Relaxed structures from a DFT study of gaseous ZrF4(CO); name: carbonyltetrafluorozirconium

They can include metastable forms and fragments. An ion may have rearranged or come apart. Learned potentials proposed many of the starting structures.

The neutral form of ZrF4(CO) (1 C, 4 F, 1 O and 1 Zr atoms, singlet), relaxed in ωB97X-D3(BJ):
7
pbc="F F F"
Zr -0.033 0.473 -0.72
F -1.228 -0.979 -1.065
F 1.808 -0.028 -0.6
F -0.117 1.516 -2.306
F -0.618 1.676 0.646
C 0.077 -1.021 1.555
O 0.111 -1.637 2.489

The cation of ZrF4(CO) (1 C, 4 F, 1 O and 1 Zr atoms, charge +1, doublet), relaxed in ωB97X-D3(BJ):
7
pbc="F F F"
Zr -0.678 0.662 -0.825
F -2.229 -0.316 -1.116
F 0.629 -0.589 0.38
F 0.2 1.087 -2.403
F -0.985 2.152 0.24
C 1.093 -1.156 1.777
O 1.972 -1.84 1.946

The anion of ZrF4(CO) (1 C, 4 F, 1 O and 1 Zr atoms, charge -1, doublet), relaxed in ωB97X-D3(BJ):
7
pbc="F F F"
Zr -0.098 0.418 -0.398
F -1.536 -0.841 -0.911
F 1.613 1.098 0.328
F 0.491 0.65 -2.259
F -1.237 1.903 0.181
C 0.241 -1.158 1.19
O 0.526 -2.07 1.869

The neutral form of ZrF3(CO) (1 C, 3 F, 1 O and 1 Zr atoms, doublet), relaxed in ωB97X-D3(BJ):
6
pbc="F F F"
Zr -0.334 0.108 -0.544
F -0.407 -1.55 -1.482
F -2.125 0.571 -0.029
F 0.44 1.624 -1.4
C 0.91 -0.279 1.249
O 1.517 -0.474 2.206

The cation of ZrF3(CO) (1 C, 3 F, 1 O and 1 Zr atoms, charge +1, singlet), relaxed in ωB97X-D3(BJ):
6
pbc="F F F"
Zr -0.004 0.032 -0.79
F 0.465 -1.683 -1.318
F -1.732 0.524 -1.249
F 1.275 1.315 -1.184
C -0.004 -0.071 1.715
O 0.001 -0.117 2.825

The anion of ZrF3(CO) (1 C, 3 F, 1 O and 1 Zr atoms, charge -1, triplet), relaxed in ωB97X-D3(BJ):
6
pbc="F F F"
Zr -0.3 0.094 -0.441
F -0.432 -1.537 -1.568
F -2.14 0.636 0.079
F 0.487 1.548 -1.543
C 0.86 -0.267 1.25
O 1.525 -0.474 2.223
